Relaxed structures from a DFT study of GeH4 adsorbed on a free monolayer of WSe2

They can include metastable forms and reference structures, such as a clean host or a free molecule. Learned potentials proposed many of the starting structures, and made any amorphous part.

A slab (GeH4Se32W16), relaxed in r2SCAN+rVV10 with the first atom held:
53
Lattice="13.1999 0 0 -6.5999 11.4314 0 0 0 20" pbc="T T F"
Se 1.65 0.953 5
Se 4.951 0.953 5
Se 8.25 0.953 5.001
Se 11.549 0.953 5
Se 0 3.813 5
Se 3.3 3.812 5.001
Se 6.6 3.812 5.002
Se 9.9 3.812 5.002
Se -1.65 6.67 5.002
Se 1.65 6.669 5.002
Se 4.95 6.669 5.002
Se 8.25 6.669 5.002
Se -3.3 9.527 5.001
Se 0 9.527 5.002
Se 3.3 9.527 5.002
Se 6.6 9.527 5.001
W -0.002 1.907 6.663
W 3.302 1.907 6.664
W 6.6 1.906 6.665
W 9.9 1.906 6.666
W -1.65 4.764 6.666
W 1.65 4.763 6.666
W 4.95 4.764 6.666
W 8.25 4.764 6.666
W -3.3 7.622 6.666
W 0 7.622 6.667
W 3.3 7.622 6.667
W 6.6 7.622 6.666
W -4.95 10.478 6.665
W -1.65 10.48 6.666
W 1.65 10.48 6.666
W 4.95 10.48 6.665
Se 1.649 0.956 8.322
Se 4.951 0.954 8.33
Se 8.25 0.954 8.33
Se 11.551 0.954 8.331
Se 0 3.81 8.33
Se 3.3 3.81 8.331
Se 6.6 3.811 8.331
Se 9.9 3.811 8.331
Se -1.65 6.669 8.331
Se 1.65 6.669 8.331
Se 4.95 6.669 8.331
Se 8.25 6.67 8.331
Se -3.3 9.528 8.332
Se 0 9.528 8.331
Se 3.3 9.527 8.33
Se 6.599 9.527 8.33
H -5.115 10.453 11.16
H 3.356 0.642 11.332
H 1.026 1.385 11.766
Ge 2.01 0.235 11.915
H -4.425 11.319 13.388

A slab (GeH4Se32W16), relaxed in r2SCAN+rVV10 with the first atom held:
53
Lattice="13.1999 0 0 -6.5999 11.4314 0 0 0 20" pbc="T T F"
Se 1.65 0.953 5
Se 4.948 0.953 5.003
Se 8.246 0.953 5.001
Se 11.548 0.953 4.998
Se -0.002 3.812 5
Se 3.298 3.811 5.003
Se 6.598 3.811 5.003
Se 9.897 3.812 5
Se -1.652 6.669 5.003
Se 1.648 6.668 5.003
Se 4.948 6.668 5.003
Se 8.248 6.669 5.002
Se -3.301 9.526 5.003
Se -0.002 9.526 5.003
Se 3.296 9.525 5
Se 6.599 9.525 5
W 0 1.906 6.662
W 3.298 1.905 6.667
W 6.598 1.905 6.668
W 9.896 1.907 6.663
W -1.652 4.763 6.666
W 1.648 4.763 6.667
W 4.948 4.763 6.668
W 8.248 4.763 6.667
W -3.302 7.621 6.667
W -0.002 7.621 6.667
W 3.298 7.621 6.667
W 6.598 7.622 6.667
W -4.953 10.479 6.665
W -1.652 10.479 6.668
W 1.648 10.479 6.666
W 4.948 10.476 6.662
Se 1.646 0.953 8.331
Se 4.948 0.953 8.332
Se 8.25 0.953 8.332
Se 11.548 0.952 8.318
Se -0.003 3.809 8.331
Se 3.297 3.811 8.332
Se 6.598 3.811 8.332
Se 9.898 3.81 8.331
Se -1.652 6.668 8.331
Se 1.648 6.668 8.332
Se 4.948 6.669 8.332
Se 8.248 6.669 8.332
Se -3.303 9.527 8.331
Se -0.001 9.527 8.332
Se 3.299 9.528 8.331
Se 6.597 9.528 8.331
H -0.189 1.709 11.27
H 10.565 2.126 11.374
H 4.843 11.246 11.611
Ge 11.705 1.281 11.925
H 11.803 1.474 13.432

A slab (GeH4Se32W16), relaxed in r2SCAN+rVV10 with the first atom held:
53
Lattice="13.1999 0 0 -6.5999 11.4314 0 0 0 20" pbc="T T F"
Se 1.65 0.953 5
Se 4.95 0.953 5.002
Se 8.249 0.954 5.003
Se 11.548 0.953 5
Se -0.001 3.812 5
Se 3.3 3.812 5
Se 6.6 3.811 5.003
Se 9.899 3.811 5.002
Se -1.651 6.67 5.002
Se 1.649 6.67 5.002
Se 4.949 6.669 5.002
Se 8.249 6.669 5.003
Se -3.299 9.526 5.001
Se -0.001 9.527 5.003
Se 3.299 9.527 5.002
Se 6.598 9.526 5
W -0.002 1.907 6.664
W 3.301 1.907 6.664
W 6.599 1.906 6.668
W 9.899 1.906 6.666
W -1.65 4.764 6.666
W 1.649 4.764 6.665
W 4.949 4.764 6.667
W 8.249 4.764 6.668
W -3.301 7.622 6.667
W -0.001 7.622 6.667
W 3.299 7.622 6.667
W 6.599 7.622 6.667
W -4.951 10.477 6.663
W -1.651 10.48 6.667
W 1.649 10.48 6.667
W 4.95 10.48 6.666
Se 1.65 0.952 8.322
Se 4.948 0.954 8.332
Se 8.25 0.954 8.332
Se 11.55 0.954 8.33
Se 0 3.812 8.33
Se 3.299 3.811 8.331
Se 6.599 3.812 8.332
Se 9.9 3.811 8.331
Se -1.651 6.669 8.331
Se 1.649 6.669 8.331
Se 4.949 6.669 8.332
Se 8.249 6.669 8.332
Se -3.302 9.528 8.331
Se -0.001 9.527 8.332
Se 3.3 9.528 8.331
Se 6.6 9.528 8.331
H -0.102 1.996 11.137
H 2.348 2.272 11.44
H 1.312 0.026 11.67
Ge 1.115 1.515 11.914
H 0.899 1.768 13.4
